Relaxed structures from a DFT study of interstitial H in amorphous In-Ga-Zn oxide (In:Ga:Zn = 1:3:2)

They can include metastable forms and reference structures, such as a clean host or a free molecule. Learned potentials proposed many of the starting structures, and made any amorphous part.

A periodic cell (Ga36HIn12O96Zn24, charge +1), relaxed in HSE06:
169
Lattice="12.777 0 0 0 12.777 0 0 0 12.777" pbc="T T T"
O 10.457 1.19 0.17
O 2.769 7.378 0.226
Ga 6.894 2.626 0.255
O 0.374 9.494 0.342
O 8.746 11.302 0.296
O 0.697 12.662 0.299
O 3.103 10.262 0.834
O 3.678 1.08 0.874
Ga 2.51 5.579 0.925
O 5.223 8.676 0.951
Zn 1.271 11.007 1.09
O 5.757 11.579 1.094
Ga 7.417 12.272 1.197
O 1.366 2.936 1.279
O 9.872 6.321 1.254
Zn 8.282 5.19 1.401
In 11.823 5.701 1.457
Ga 6.815 7.92 1.508
Zn 1.661 1.006 1.551
O 6.634 6.095 1.641
O 3.895 4.736 1.722
Ga 3.583 8.763 1.809
Zn 11.248 0.525 1.877
O 6.168 2.606 1.945
Zn 4.154 2.801 1.86
In 9.774 9.873 1.866
O 1.04 5.792 2.026
In 4.014 12.005 2.059
O 11.228 11.377 2.162
O 8.056 8.92 2.53
O 11.453 3.939 2.654
O 2.032 12.073 2.7
Ga 0.3 3.087 2.769
O 8.532 3.921 2.802
O 0.056 1.239 2.879
O 3.281 7.359 2.912
O 7.96 11.931 2.889
In 4.996 5.962 3.011
O 9.973 1.278 3.153
O 11.246 8.963 3.246
Ga 10.004 3.043 3.393
O 3.635 10.061 3.422
Ga 6.954 3.261 3.485
O 3.43 2.42 3.634
O 5.989 7.787 3.598
Ga 11.784 10.671 3.764
O 5.046 12.536 3.796
In 1.522 6.595 3.91
O 12.157 6.4 4.114
Ga 6.605 11.699 4.085
O 5.871 4.535 4.248
Zn 9.241 12.759 4.29
O 0.882 3.606 4.437
Ga 7.521 8.544 4.38
Ga 2.396 11.104 4.389
Zn 4.71 8.945 4.493
Zn 0.696 0.644 4.551
O 0.61 10.583 4.626
Ga 2.746 3.691 4.705
Ga 10.866 7.832 4.674
O 3.168 5.462 4.79
Zn 4.103 1.086 4.853
O 7.665 2.304 4.878
O 9.215 8.854 4.985
O 10.564 11.447 4.96
O 6.501 10.095 5.058
O 10.31 3.531 5.173
Ga 11.447 5.052 5.227
O 2.385 0.076 5.328
O 10.069 6.3 5.392
O 7.615 12.399 5.494
O 1.574 7.595 5.694
O 12.386 1.394 5.938
Zn 6.249 5.049 6
O 7.275 7.344 6.02
Ga 8.756 3.187 6.124
Zn 0.666 9.227 6.093
Ga 9.983 10.14 6.102
O 5.247 1.856 6.191
O 4.467 8.197 6.224
O 2.891 10.576 6.197
O 11.406 8.858 6.3
Ga 6.882 1.087 6.429
Ga 0.566 2.928 6.448
O 2.489 3.094 6.458
O 12.41 4.525 6.701
O 8.023 4.747 6.714
Ga 8.782 6.44 6.661
In 3.157 6.578 6.683
Ga 6.937 10.916 6.838
Ga 2.419 12.186 7.169
O 8.304 1.866 7.314
Ga 5.992 7.76 7.276
O 8.658 10.443 7.331
O 5.204 5.885 7.374
Ga 11.957 0.585 7.542
Zn 4.104 2.567 7.543
H 2.432 4.365 7.494
Ga 3.779 9.54 7.485
O 6.338 12.448 7.712
O 5.772 9.705 7.788
O 0.729 12.327 7.863
O 2.324 5.202 7.996
O 0.775 9.54 8.017
O 11.053 11.681 7.971
O 9.535 7.093 8.145
O 3.247 0.841 8.155
Zn 11.181 8.036 8.208
O 0.464 2.327 8.276
Zn 0.426 5.218 8.322
O 2.994 8.023 8.333
O 10.807 1.564 8.625
O 3.406 11.036 8.623
Ga 12.577 10.892 8.75
Zn 4.764 12.493 8.806
O 5.007 3.579 8.986
O 12.621 6.935 9.018
Ga 1.288 8.074 9.002
Zn 8.947 1.389 9.052
O 6.38 7.465 9.064
Ga 5.694 5.565 9.221
In 9.514 10.8 9.224
Zn 1.924 1.7 9.308
Ga 11.81 2.743 9.585
O 11.287 9.577 9.586
Zn 8.351 7.182 9.688
O 7.44 5.271 9.836
Zn 6.246 9.354 9.752
O 0.026 4.283 10.011
O 8.378 9.257 10.025
Ga 5.902 2.537 10.149
O 7.707 2.406 10.183
O 8.789 12.547 10.294
O 5.282 0.792 10.408
O 0.635 11.344 10.423
O 10.249 3.635 10.487
In 2.585 10.48 10.468
O 4.535 5.788 10.617
Ga 8.454 4.062 10.661
O 1.471 8.663 10.74
O 4.315 9.172 10.775
O 12.715 1.701 10.919
O 2.737 2.227 11
In 11.572 5.625 10.95
O 9.724 6.489 11.038
Zn 6.921 12.658 10.984
O 6.518 10.791 11.138
Zn 3.83 4.132 11.269
Zn 3.98 7.397 11.332
O 11.098 11.749 11.447
Ga 12.667 12.736 11.488
In 11.783 9.773 11.608
O 3.572 11.906 11.557
Ga 3.829 0.926 11.783
O 5.426 2.985 11.913
Zn 8.115 9.783 11.877
In 0.886 3.271 12.035
Ga 9.594 12.65 12.039
O 2.211 4.832 12.062
O 12.413 6.896 12.406
Ga 1.116 7.954 12.442
In 4.934 10.346 12.401
Zn 10.309 3.022 12.486
O 8.331 3.781 12.591
Ga 9.457 7.382 12.599
O 7.732 8.034 12.642
O 7.489 0.862 12.719
O 11.813 4.235 12.655
O 10.218 9.059 12.749

A periodic cell (Ga36HIn12O96Zn24, charge -1), relaxed in r2SCAN:
169
Lattice="12.777 0 0 0 12.777 0 0 0 12.777" pbc="T T T"
O 7.347 0.828 0.021
O 10.222 9.078 0.081
O 10.298 1.205 0.348
O 2.744 7.178 0.28
O 0.502 9.484 0.276
O 8.768 11.32 0.31
Ga 6.791 2.577 0.356
O 0.599 12.657 0.369
O 5.146 8.315 0.735
Ga 2.381 5.173 0.788
O 3.629 0.881 0.977
O 1.47 3.147 1.097
O 3.15 10.087 1.078
Zn 1.331 10.993 1.114
Ga 7.4 12.228 1.236
O 9.771 6.305 1.263
O 5.838 11.287 1.26
Zn 8.255 5.075 1.362
In 11.743 5.725 1.395
Zn 1.706 1.042 1.509
Ga 6.791 7.831 1.586
Ga 3.481 8.377 1.599
Zn 4.216 2.755 1.746
O 6.617 5.988 1.696
O 3.793 4.706 1.839
Zn 11.388 0.563 1.876
O 0.998 5.773 1.913
In 9.725 9.976 1.945
O 6.178 2.597 2.094
O 11.292 11.424 2.203
In 4.047 11.844 2.218
O 8.034 8.902 2.546
Ga 0.448 3.343 2.64
O 11.49 3.976 2.619
O 0.232 1.484 2.797
O 8.582 3.848 2.804
O 1.954 12.05 2.761
O 8.109 11.874 2.902
O 3.281 7.46 3.138
In 5.015 5.853 3.167
O 11.228 8.978 3.205
O 10.207 1.261 3.289
Ga 10.091 3.033 3.401
O 6.003 7.787 3.535
O 3.377 2.35 3.566
Ga 7.016 3.241 3.592
O 5.342 12.758 3.594
O 3.835 10.356 3.736
Ga 11.842 10.65 3.778
In 1.52 6.362 3.951
O 12.142 6.439 4.086
Ga 6.707 11.717 4.111
O 1.108 4.1 4.168
Zn 4.515 8.738 4.345
Zn 9.341 12.755 4.326
Zn 0.959 0.79 4.39
O 5.963 4.483 4.434
Ga 7.533 8.622 4.412
Ga 2.339 11.071 4.475
O 0.649 10.335 4.601
Zn 4.173 1.015 4.726
Ga 2.874 3.712 4.653
Ga 10.853 7.885 4.669
O 3.432 5.457 4.884
O 7.758 2.277 4.97
O 9.265 9.006 4.974
O 10.719 11.512 5.041
O 6.564 10.149 5.094
O 10.358 3.563 5.192
Ga 11.474 5.091 5.216
O 2.466 0.04 5.334
O 10.075 6.332 5.393
O 7.738 12.406 5.551
O 1.551 7.336 5.813
O 12.613 1.378 5.882
O 7.337 7.479 6.008
Zn 0.783 9.079 6.148
O 5.249 1.495 6.179
Ga 8.813 3.239 6.185
O 4.478 8.205 6.172
Ga 10.103 10.2 6.212
O 11.468 8.834 6.282
O 2.673 10.481 6.307
O 2.522 3.108 6.367
Zn 6.084 4.604 6.367
Ga 6.976 1.077 6.515
Ga 0.704 2.851 6.645
O 12.523 4.464 6.624
O 8.032 4.793 6.73
Ga 8.767 6.48 6.653
In 3.223 6.543 6.828
Ga 7.02 10.939 6.858
Ga 6.03 7.851 7.225
Ga 2.436 12.185 7.204
Ga 11.931 0.305 7.254
O 8.317 1.974 7.441
Zn 4.16 2.592 7.388
Ga 3.843 9.593 7.436
O 8.69 10.39 7.401
H 5.535 3.564 7.507
O 5.243 6.038 7.558
O 5.79 9.757 7.766
O 11.068 11.441 7.801
O 0.691 12.156 7.774
O 6.515 12.446 7.875
O 3.302 0.838 8.055
O 9.596 7.145 8.11
O 0.701 9.217 8.108
Zn 11.277 8.076 8.188
O 10.891 1.394 8.322
Zn 0.298 5.169 8.295
O 0.673 2.352 8.423
O 3.162 8.182 8.402
O 2.112 5.826 8.576
O 3.493 11.084 8.636
Ga 12.626 10.716 8.744
Zn 4.828 12.576 8.788
Ga 1.443 7.69 9.011
O 6.608 7.666 9.045
Zn 9.025 1.515 9.146
O 12.467 6.852 9.155
Zn 2.288 1.874 9.342
In 9.528 10.892 9.28
Ga 11.796 2.516 9.431
Ga 5.883 5.978 9.365
O 3.852 3.253 9.457
O 11.252 9.585 9.641
Zn 8.525 7.368 9.687
O 7.501 5.303 9.838
Zn 6.263 9.523 9.763
O 12.438 4.193 9.891
Zn 3.03 4.953 10.121
O 8.388 9.381 10.122
O 7.015 2.376 10.205
O 9.784 3.028 10.305
In 2.647 10.215 10.345
O 8.819 12.687 10.341
O 0.699 11.246 10.385
Ga 5.207 2.626 10.54
O 4.931 0.73 10.588
Ga 8.11 3.823 10.629
O 4.637 5.888 10.668
O 1.561 8.432 10.716
O 4.473 9.091 10.825
Zn 6.856 0.141 10.943
In 11.578 5.789 10.872
O 12.251 1.646 11.017
O 9.719 6.614 11.058
O 2.112 1.559 11.23
O 6.484 10.98 11.153
O 11.157 11.758 11.437
Ga 0.052 12.708 11.419
In 11.772 9.757 11.67
O 3.338 11.584 11.749
O 1.973 4.837 11.771
Zn 4.43 7.386 11.78
Ga 3.536 0.608 11.901
In 0.702 3.173 11.884
Zn 8.025 9.867 11.945
Ga 9.672 12.652 12.07
O 5.16 2.931 12.345
Zn 10.236 2.922 12.307
O 12.349 6.955 12.429
Ga 1.146 7.866 12.426
In 4.93 10.329 12.446
O 11.639 4.256 12.516
O 8.203 3.713 12.562
Ga 9.402 7.438 12.65
O 7.669 8.081 12.682

A periodic cell (Ga36HIn12O96Zn24, charge -1), relaxed in HSE06:
169
Lattice="12.777 0 0 0 12.777 0 0 0 12.777" pbc="T T T"
O 7.346 0.818 0.029
O 10.25 9.066 0.086
O 0.498 9.476 0.249
O 10.295 1.195 0.343
O 2.739 7.176 0.267
O 8.772 11.309 0.311
Ga 6.791 2.564 0.362
O 0.621 12.642 0.363
O 5.156 8.311 0.721
Ga 2.376 5.175 0.793
O 3.628 0.866 0.982
O 1.457 3.139 1.109
O 3.161 10.065 1.071
Zn 1.355 10.978 1.087
O 9.799 6.288 1.236
O 5.826 11.288 1.245
Ga 7.396 12.209 1.23
Zn 8.262 5.079 1.363
In 11.758 5.687 1.353
Zn 1.706 1.016 1.533
Ga 6.8 7.838 1.582
Ga 3.493 8.357 1.583
O 6.627 6.001 1.697
Zn 4.223 2.753 1.755
O 3.797 4.713 1.827
Zn 11.357 0.56 1.895
O 0.994 5.784 1.912
In 9.741 9.945 1.936
O 6.188 2.6 2.1
O 11.258 11.417 2.224
In 4.046 11.82 2.219
O 8.039 8.914 2.543
O 11.493 3.968 2.607
Ga 0.442 3.324 2.65
O 1.969 12.032 2.747
O 0.229 1.47 2.814
O 8.584 3.86 2.813
O 8.081 11.899 2.902
In 5.02 5.857 3.144
O 3.294 7.434 3.116
O 11.227 8.973 3.216
O 10.198 1.28 3.306
Ga 10.09 3.05 3.412
O 6.006 7.793 3.525
O 3.387 2.37 3.574
Ga 7.017 3.259 3.593
O 5.306 12.727 3.608
O 3.809 10.329 3.726
Ga 11.825 10.643 3.789
In 1.522 6.354 3.951
O 12.16 6.438 4.133
Ga 6.699 11.731 4.116
O 1.109 4.104 4.156
Zn 4.499 8.717 4.338
Zn 9.333 12.752 4.317
Zn 0.927 0.79 4.423
O 5.963 4.509 4.416
Ga 7.525 8.627 4.407
Ga 2.335 11.074 4.468
O 0.636 10.366 4.61
Zn 4.165 1.021 4.729
Ga 2.864 3.718 4.658
Ga 10.862 7.872 4.674
O 3.419 5.457 4.896
O 7.748 2.305 4.977
O 9.26 8.977 4.971
O 10.693 11.495 5.04
O 6.581 10.162 5.094
O 10.355 3.575 5.2
Ga 11.476 5.094 5.24
O 2.452 0.037 5.327
O 10.078 6.33 5.399
O 7.724 12.424 5.549
O 1.579 7.36 5.785
O 12.601 1.383 5.915
O 7.332 7.485 6.007
Zn 0.779 9.085 6.141
O 5.253 1.512 6.173
Ga 8.806 3.25 6.19
O 4.482 8.215 6.173
Ga 10.08 10.178 6.191
O 11.458 8.839 6.277
O 2.683 10.496 6.304
O 2.508 3.093 6.359
Zn 6.087 4.631 6.352
Ga 6.972 1.088 6.519
O 12.53 4.46 6.633
Ga 8.765 6.492 6.646
Ga 0.701 2.849 6.667
O 8.036 4.806 6.731
In 3.222 6.562 6.822
Ga 7.018 10.948 6.854
Ga 6.029 7.857 7.223
Ga 2.43 12.184 7.197
Ga 11.934 0.314 7.291
O 8.32 1.976 7.438
Zn 4.153 2.594 7.382
Ga 3.844 9.599 7.43
O 8.695 10.415 7.391
H 5.522 3.593 7.504
O 5.24 6.055 7.556
O 5.791 9.761 7.761
O 11.074 11.46 7.829
O 0.695 12.159 7.779
O 6.502 12.447 7.863
O 3.302 0.827 8.046
O 9.594 7.167 8.095
O 0.679 9.217 8.103
Zn 11.283 8.086 8.195
O 10.899 1.412 8.341
Zn 0.306 5.178 8.3
O 0.682 2.355 8.441
O 3.149 8.191 8.378
O 2.118 5.839 8.569
O 3.487 11.076 8.639
Ga 12.627 10.723 8.75
Zn 4.82 12.571 8.79
Ga 1.443 7.7 9.004
O 6.614 7.667 9.038
Zn 9.031 1.524 9.151
O 12.473 6.859 9.157
Zn 2.301 1.858 9.348
In 9.531 10.893 9.267
Ga 11.811 2.52 9.445
Ga 5.89 5.983 9.356
O 3.854 3.238 9.469
Zn 8.534 7.377 9.678
O 11.253 9.601 9.655
O 7.492 5.298 9.849
Zn 6.26 9.523 9.757
O 12.416 4.205 9.877
Zn 3.038 4.95 10.119
O 8.394 9.397 10.113
O 7.004 2.374 10.212
O 9.764 3.03 10.316
In 2.649 10.222 10.344
O 8.829 12.673 10.341
O 0.705 11.256 10.381
O 4.926 0.717 10.599
Ga 5.201 2.608 10.552
Ga 8.094 3.818 10.64
O 4.64 5.895 10.649
O 1.585 8.436 10.705
O 4.471 9.098 10.822
In 11.58 5.789 10.862
Zn 6.859 0.133 10.957
O 12.267 1.654 11.028
O 9.739 6.628 11.048
O 2.113 1.542 11.236
O 6.479 10.97 11.161
Ga 0.065 12.713 11.424
O 11.173 11.768 11.452
In 11.767 9.78 11.671
O 1.984 4.807 11.78
Zn 4.422 7.389 11.763
O 3.337 11.571 11.753
Ga 3.531 0.594 11.914
In 0.716 3.16 11.904
Zn 8.023 9.866 11.937
Ga 9.675 12.639 12.072
Zn 10.234 2.91 12.296
O 5.166 2.915 12.351
O 12.375 6.921 12.413
Ga 1.147 7.866 12.404
In 4.925 10.324 12.442
O 11.65 4.239 12.497
O 8.191 3.706 12.569
Ga 9.421 7.436 12.643
O 7.696 8.085 12.691

A periodic cell (Ga36HIn12O96Zn24, charge -1), relaxed in r2SCAN:
169
Lattice="12.777 0 0 0 12.777 0 0 0 12.777" pbc="T T T"
O 7.464 0.79 0.023
O 0.874 12.59 0.225
O 10.377 1.131 0.285
O 2.805 7.19 0.3
O 8.773 11.233 0.347
Ga 6.891 2.538 0.373
O 0.489 9.389 0.431
O 5.245 8.376 0.729
Ga 2.449 5.238 0.817
O 3.681 0.859 0.933
O 3.22 10.137 0.997
Zn 1.373 10.939 1.099
O 1.383 2.964 1.221
O 9.85 6.276 1.265
O 5.833 11.33 1.28
Ga 7.43 12.201 1.254
Zn 8.295 5.1 1.38
In 11.806 5.597 1.378
Zn 1.712 0.969 1.575
O 6.647 6.005 1.647
Ga 6.863 7.844 1.59
Ga 3.574 8.448 1.566
Zn 4.255 2.686 1.725
O 3.896 4.626 1.681
In 9.827 9.849 1.831
Zn 11.234 0.529 1.931
O 1.051 5.703 1.979
O 6.234 2.484 2.099
O 11.251 11.386 2.151
In 4.067 11.856 2.249
O 11.479 3.913 2.647
O 8.106 8.914 2.554
O 2.026 12.037 2.726
O 0.102 1.225 2.828
Ga 0.339 3.07 2.755
O 8.564 3.901 2.848
In 4.99 5.836 3.024
O 3.434 7.447 3.045
O 8.003 11.963 2.959
O 10.061 1.286 3.285
O 11.24 8.995 3.279
Ga 10.047 3.058 3.456
O 6.057 7.785 3.531
O 3.46 2.333 3.557
Ga 7.009 3.216 3.586
O 3.679 10.213 3.723
Ga 11.711 10.729 3.805
O 5.162 12.666 3.835
In 1.57 6.475 3.896
H 2.155 8.879 4.172
Ga 6.639 11.708 4.152
O 5.956 4.519 4.329
O 12.267 6.387 4.285
Zn 9.182 0.065 4.387
O 0.899 3.599 4.42
Ga 7.541 8.594 4.407
Zn 4.604 8.724 4.412
Zn 0.601 0.432 4.502
O 3.29 5.372 4.546
O 1.328 8.488 4.495
Ga 2.345 11.202 4.492
Ga 2.776 3.619 4.622
Ga 10.907 7.848 4.701
O 0.438 11.148 4.751
Zn 4.178 1.151 4.921
O 7.746 2.283 4.986
O 10.438 11.459 4.977
O 9.213 8.811 5.131
O 6.541 10.107 5.103
O 10.352 3.535 5.246
Ga 11.486 5.053 5.324
O 2.501 0.112 5.422
O 10.077 6.293 5.36
O 7.59 12.447 5.607
O 12.462 1.317 5.927
O 7.182 7.303 5.994
Zn 6.268 5.093 6.077
Zn 0.699 9.382 6.123
Ga 8.793 3.235 6.224
O 11.487 8.893 6.221
Ga 10.024 10.172 6.225
O 5.266 1.97 6.308
O 4.352 8.152 6.254
O 2.519 10.447 6.292
O 2.516 3.221 6.433
Ga 0.642 2.859 6.46
Ga 6.888 1.149 6.579
Ga 8.786 6.547 6.621
O 12.455 4.45 6.763
O 8.068 4.821 6.759
In 3.034 6.29 6.793
Ga 6.938 10.961 6.889
Ga 2.411 12.217 7.231
Ga 5.928 7.796 7.262
Ga 11.909 0.312 7.373
Ga 3.769 9.589 7.419
O 8.619 10.431 7.413
O 8.288 1.982 7.476
O 5.173 5.828 7.501
Zn 4.006 2.679 7.593
O 5.758 9.72 7.773
O 11.067 11.38 7.771
O 6.359 12.494 7.83
O 0.692 12.176 7.901
O 3.233 0.905 8.143
O 9.57 7.252 8.07
O 0.571 9.099 8.056
Zn 11.325 8.044 8.177
O 0.537 2.316 8.288
Zn 0.465 5.048 8.387
O 10.824 1.298 8.467
O 3.484 11.156 8.531
O 3.06 8.48 8.7
Ga 12.603 10.656 8.742
O 2.171 5.839 8.897
Zn 4.758 12.61 8.878
O 6.506 7.511 9.015
O 12.441 6.758 9.144
Ga 1.411 7.635 9.087
Zn 8.972 1.491 9.204
Zn 1.93 1.638 9.335
O 4.439 3.585 9.295
Ga 5.825 5.75 9.32
In 9.505 10.789 9.289
Ga 11.752 2.506 9.477
O 11.221 9.537 9.636
Zn 8.479 7.223 9.666
O 7.523 5.233 9.808
Zn 6.265 9.416 9.764
O 12.575 4.096 9.99
O 8.328 9.253 10.089
O 7.234 2.307 10.241
In 2.706 10.087 10.244
O 9.914 3.041 10.338
Zn 3.154 4.898 10.313
O 0.688 11.116 10.392
O 8.856 12.584 10.352
Ga 5.406 2.63 10.521
O 5.031 0.77 10.595
Ga 8.239 3.838 10.664
O 4.75 5.872 10.778
O 1.341 8.466 10.782
O 12.469 1.534 10.932
In 11.645 5.71 10.875
O 4.549 9.075 10.871
Zn 6.91 0.1 10.966
O 9.733 6.454 11.031
O 2.405 1.86 11.138
O 6.551 10.957 11.152
Ga 0.012 12.573 11.43
O 3.407 11.61 11.528
O 11.175 11.637 11.521
In 11.935 9.646 11.613
Zn 4.651 7.384 11.834
Ga 3.556 0.624 11.86
O 2 4.791 11.874
Zn 8.047 9.795 11.921
In 0.768 3.101 11.958
Ga 9.677 12.553 12.085
O 5.326 2.954 12.309
Zn 10.257 2.89 12.376
In 4.95 10.42 12.406
O 11.689 4.166 12.543
O 12.399 6.848 12.468
Ga 1.17 7.816 12.507
O 8.308 3.695 12.599
Ga 9.478 7.351 12.598
O 7.757 8.022 12.691
O 10.302 8.995 12.743

A periodic cell (Ga36HIn12O96Zn24, charge -1), relaxed in HSE06:
169
Lattice="12.777 0 0 0 12.777 0 0 0 12.777" pbc="T T T"
O 7.435 0.787 0.036
O 0.876 12.575 0.225
O 10.348 1.125 0.296
O 2.798 7.188 0.284
O 8.773 11.232 0.345
Ga 6.872 2.535 0.377
O 0.484 9.386 0.416
O 5.256 8.364 0.711
Ga 2.445 5.245 0.808
O 3.68 0.839 0.937
O 3.233 10.117 1.001
Zn 1.397 10.927 1.08
O 1.352 2.939 1.23
O 9.872 6.255 1.243
Ga 7.42 12.187 1.246
In 11.816 5.561 1.349
O 5.823 11.319 1.269
Zn 8.297 5.1 1.378
Ga 3.591 8.427 1.543
Zn 1.706 0.947 1.584
Ga 6.868 7.846 1.593
Zn 4.246 2.683 1.733
O 3.899 4.633 1.651
O 6.651 6.014 1.658
In 9.831 9.833 1.832
Zn 11.203 0.523 1.947
O 1.047 5.714 1.964
O 6.229 2.521 2.106
O 11.209 11.378 2.175
In 4.069 11.834 2.249
O 11.471 3.901 2.633
O 8.113 8.921 2.554
O 2.039 12.017 2.717
O 0.089 1.194 2.838
Ga 0.313 3.034 2.76
O 8.562 3.916 2.859
In 4.979 5.826 3.004
O 3.45 7.441 3.025
O 7.981 11.981 2.954
O 10.054 1.302 3.306
O 11.236 8.984 3.284
Ga 10.038 3.071 3.468
O 6.064 7.797 3.526
O 3.442 2.336 3.556
Ga 7.003 3.251 3.593
O 3.668 10.201 3.727
Ga 11.702 10.712 3.811
O 5.144 12.643 3.832
In 1.576 6.479 3.873
H 2.161 8.882 4.162
Ga 6.637 11.725 4.158
O 5.957 4.561 4.331
O 12.297 6.38 4.314
Zn 9.189 0.046 4.378
O 0.865 3.569 4.418
Ga 7.54 8.605 4.4
Zn 4.596 8.708 4.404
Zn 0.588 0.422 4.524
O 3.253 5.35 4.475
O 1.35 8.475 4.493
Ga 2.341 11.197 4.486
Ga 2.736 3.615 4.611
Ga 10.933 7.836 4.704
O 0.437 11.136 4.732
Zn 4.167 1.146 4.905
O 7.732 2.328 4.997
O 10.43 11.435 4.98
O 9.211 8.777 5.135
O 6.572 10.127 5.106
O 10.354 3.548 5.25
Ga 11.51 5.045 5.337
O 2.491 0.097 5.416
O 10.11 6.292 5.372
O 7.588 12.472 5.599
O 12.46 1.308 5.953
O 7.185 7.308 5.999
Zn 6.3 5.165 6.068
Zn 0.708 9.376 6.121
Ga 8.791 3.259 6.228
O 11.489 8.903 6.209
Ga 10.009 10.144 6.21
O 5.261 1.95 6.298
O 4.377 8.179 6.261
O 2.517 10.446 6.292
O 2.501 3.195 6.413
Ga 0.638 2.845 6.482
Ga 6.894 1.167 6.575
Ga 8.807 6.576 6.608
O 12.469 4.441 6.774
O 8.092 4.852 6.758
In 3.019 6.315 6.807
Ga 6.95 10.978 6.886
Ga 2.406 12.206 7.224
Ga 5.941 7.821 7.267
Ga 11.913 0.313 7.401
Ga 3.772 9.594 7.418
O 8.631 10.451 7.407
O 8.29 2 7.472
O 5.2 5.855 7.524
Zn 3.998 2.664 7.567
O 5.769 9.74 7.773
O 11.073 11.392 7.801
O 6.371 12.504 7.823
O 0.694 12.163 7.894
O 3.231 0.887 8.123
O 9.578 7.295 8.053
O 0.552 9.094 8.058
Zn 11.341 8.06 8.191
O 0.545 2.303 8.309
Zn 0.465 5.062 8.397
O 10.83 1.31 8.479
O 3.486 11.154 8.526
O 3.046 8.501 8.696
Ga 12.606 10.659 8.751
O 2.159 5.859 8.931
Zn 4.761 12.612 8.86
O 6.539 7.548 9.015
Ga 1.409 7.641 9.099
Zn 8.972 1.504 9.204
O 12.44 6.764 9.157
Zn 1.961 1.632 9.333
O 4.354 3.508 9.311
Ga 5.868 5.806 9.322
In 9.518 10.804 9.279
Ga 11.761 2.503 9.489
Zn 8.516 7.258 9.661
O 11.226 9.556 9.657
O 7.538 5.246 9.819
Zn 6.275 9.444 9.76
O 12.552 4.102 9.981
O 8.349 9.288 10.091
O 7.205 2.316 10.231
In 2.712 10.091 10.236
O 9.887 3.04 10.342
Zn 3.166 4.888 10.305
O 0.693 11.132 10.389
O 8.861 12.581 10.356
Ga 5.379 2.608 10.521
O 5.021 0.748 10.599
Ga 8.213 3.831 10.669
O 4.767 5.869 10.755
O 1.354 8.481 10.782
In 11.647 5.709 10.872
O 4.549 9.08 10.865
Zn 6.908 0.097 10.98
O 12.444 1.545 10.963
O 9.762 6.488 11.027
O 2.368 1.803 11.155
O 6.544 10.951 11.166
Ga 0.023 12.584 11.432
O 3.401 11.588 11.538
O 11.188 11.651 11.533
In 11.93 9.676 11.622
Zn 4.641 7.384 11.809
Ga 3.551 0.601 11.871
O 2.015 4.75 11.88
Zn 8.046 9.797 11.924
In 0.771 3.087 11.971
Ga 9.681 12.545 12.085
O 5.313 2.935 12.304
Zn 10.248 2.876 12.358
In 4.943 10.41 12.403
O 11.691 4.149 12.527
O 12.422 6.818 12.459
Ga 1.163 7.819 12.494
O 8.285 3.688 12.598
Ga 9.5 7.356 12.603
O 7.785 8.029 12.708
O 10.33 8.991 12.763
